Relaxed structures: P63/mmc Lu(10-10) on Pm-3m RbAu(110)

6 cells of Lu(10-10) on 5 of RbAu(110), with [1-210] along [1-11]; the film is strained by +4.1% and −3.0% in the plane and −0.3% along its normal. The learned potential PET-MAD placed the film on the substrate, for up to three pairs of terminations. DFT then relaxed up to 6 Å on each side of the interface, with the rest of the substrate held and the rest of the film rigid, and the same atoms of each slab alone.

The interface (Au40Lu48Rb40), relaxed in r2SCAN+rVV10:
128
Lattice="4.0465 5.7226 0 -12.1395 11.4453 0 0 0 46.08" pbc="T T F"
Rb -0.003 2.87 6.729
Rb -8.096 8.593 6.729
Rb -4.05 8.593 6.729
Rb -0.003 8.593 6.729
Rb -8.096 14.315 6.729
Au -6.077 5.735 6.911
Au -2.031 5.735 6.911
Au 2.016 5.735 6.911
Au -10.124 11.458 6.911
Au -6.077 11.458 6.911
Au -2.025 2.867 9.582
Au 2.021 2.867 9.582
Au -6.072 8.589 9.582
Au -2.025 8.589 9.582
Au -6.072 14.312 9.582
Rb -0.003 0.004 9.661
Rb -4.05 5.726 9.661
Rb -0.003 5.726 9.661
Rb -8.096 11.449 9.661
Rb -4.05 11.449 9.661
Rb 0 2.861 12.466
Au -6.07 5.723 12.466
Au -2.023 5.723 12.466
Au 2.023 5.723 12.466
Rb -8.093 8.584 12.466
Rb -4.047 8.584 12.466
Rb 0 8.584 12.466
Au -10.116 11.445 12.466
Au -6.07 11.445 12.466
Rb -8.093 14.307 12.466
Rb 0 0 15.327
Au -2.023 2.861 15.327
Au 2.023 2.861 15.327
Rb -4.046 5.723 15.327
Rb 0 5.723 15.327
Au -6.07 8.584 15.327
Au -2.023 8.584 15.327
Rb -8.093 11.445 15.327
Rb -4.046 11.445 15.327
Au -6.07 14.307 15.327
Rb 0 2.861 18.189
Au -6.07 5.723 18.189
Au -2.023 5.723 18.189
Au 2.023 5.723 18.189
Rb -8.093 8.584 18.189
Rb -4.047 8.584 18.189
Rb 0 8.584 18.189
Au -10.116 11.445 18.189
Au -6.07 11.445 18.189
Rb -8.093 14.307 18.189
Rb 0 0 21.05
Au -2.023 2.861 21.05
Au 2.023 2.861 21.05
Rb -4.046 5.723 21.05
Rb 0 5.723 21.05
Au -6.07 8.584 21.05
Au -2.023 8.584 21.05
Rb -8.093 11.445 21.05
Rb -4.046 11.445 21.05
Au -6.07 14.307 21.05
Rb -0.003 2.849 23.733
Au 2.023 5.719 23.828
Au -1.946 11.363 23.792
Au -6.149 11.512 23.789
Au -2.144 5.659 23.875
Rb -4.092 8.544 23.872
Au -9.964 11.524 23.851
Rb -8.06 14.428 23.907
Rb -0.018 8.48 24.006
Rb -8.056 8.61 23.959
Rb -4.046 11.328 26.389
Rb 0.134 0.347 26.533
Rb -0.058 5.245 26.543
Rb -7.887 11.747 26.744
Rb -4.22 5.737 26.793
Au -6.436 8.68 27.52
Au -2.167 2.195 28.067
Au 2.305 3.368 28.082
Au -2.626 8.536 28.541
Au -5.204 14.229 28.478
Lu -7.589 15.473 29.632
Lu -7.024 7.103 29.741
Lu -0.302 7.231 29.674
Lu -4.962 9.81 29.671
Lu -2.267 4.262 29.838
Lu -9.715 12.744 29.863
Lu -0.945 1.339 30.553
Lu 1.115 4.213 30.569
Lu -3.61 7.077 30.749
Lu -8.331 9.915 30.703
Lu -1.639 9.978 30.741
Lu -6.258 12.734 30.683
Lu -1.191 5.649 32.625
Lu -5.984 8.489 32.62
Lu 0.782 8.495 32.626
Lu -10.757 11.318 32.616
Lu -3.977 11.338 32.644
Lu -8.666 14.208 32.62
Lu 0.107 2.763 33.551
Lu 2.121 5.628 33.584
Lu -2.589 8.494 33.641
Lu -7.334 11.352 33.649
Lu -5.305 14.204 33.619
Lu -4.622 5.632 33.665
Lu -2.265 4.193 35.641
Lu -6.986 7.054 35.641
Lu -0.242 7.054 35.641
Lu -4.963 9.915 35.641
Lu -9.684 12.777 35.641
Lu -7.66 15.638 35.641
Lu -0.911 1.333 36.645
Lu 1.112 4.194 36.645
Lu -3.609 7.055 36.645
Lu -8.33 9.917 36.645
Lu -1.586 9.917 36.645
Lu -6.306 12.778 36.645
Lu -1.25 5.621 38.507
Lu -5.971 8.482 38.507
Lu 0.773 8.482 38.507
Lu -10.692 11.344 38.507
Lu -3.948 11.344 38.507
Lu -8.669 14.205 38.507
Lu 0.1 2.763 39.494
Lu -4.62 5.624 39.494
Lu 2.124 5.624 39.494
Lu -2.597 8.485 39.494
Lu -7.318 11.347 39.494
Lu -5.295 14.208 39.494

The strained slab of P63/mmc Lu(10-10) alone (Lu48), relaxed in r2SCAN+rVV10:
48
Lattice="4.0465 5.7226 0 -12.1395 11.4453 0 0 0 23.04" pbc="T T F"
Lu -2.268 4.192 6.551
Lu -6.989 7.053 6.551
Lu -0.244 7.053 6.551
Lu -4.965 9.914 6.551
Lu -9.686 12.776 6.551
Lu -7.663 15.637 6.551
Lu -0.919 1.33 7.591
Lu 1.104 4.192 7.591
Lu -3.617 7.053 7.591
Lu -8.338 9.914 7.591
Lu -1.593 9.914 7.591
Lu -6.314 12.775 7.591
Lu -1.257 5.622 9.448
Lu -5.978 8.484 9.448
Lu 0.766 8.484 9.448
Lu -10.699 11.345 9.448
Lu -3.955 11.345 9.448
Lu -8.676 14.206 9.448
Lu 0.092 2.761 10.493
Lu -4.629 5.623 10.493
Lu 2.115 5.623 10.493
Lu -2.606 8.484 10.493
Lu -7.327 11.345 10.493
Lu -5.304 14.207 10.493
Lu -2.27 4.19 12.507
Lu -6.991 7.051 12.507
Lu -0.247 7.051 12.507
Lu -4.968 9.913 12.507
Lu -9.689 12.774 12.507
Lu -7.666 15.635 12.507
Lu -0.916 1.33 13.511
Lu 1.107 4.191 13.511
Lu -3.614 7.053 13.511
Lu -8.335 9.914 13.511
Lu -1.591 9.914 13.511
Lu -6.312 12.775 13.511
Lu -1.256 5.618 15.373
Lu -5.977 8.479 15.373
Lu 0.768 8.479 15.373
Lu -10.697 11.341 15.373
Lu -3.953 11.341 15.373
Lu -8.674 14.202 15.373
Lu 0.095 2.76 16.361
Lu -4.626 5.621 16.361
Lu 2.119 5.621 16.361
Lu -2.602 8.483 16.361
Lu -7.323 11.344 16.361
Lu -5.3 14.205 16.361
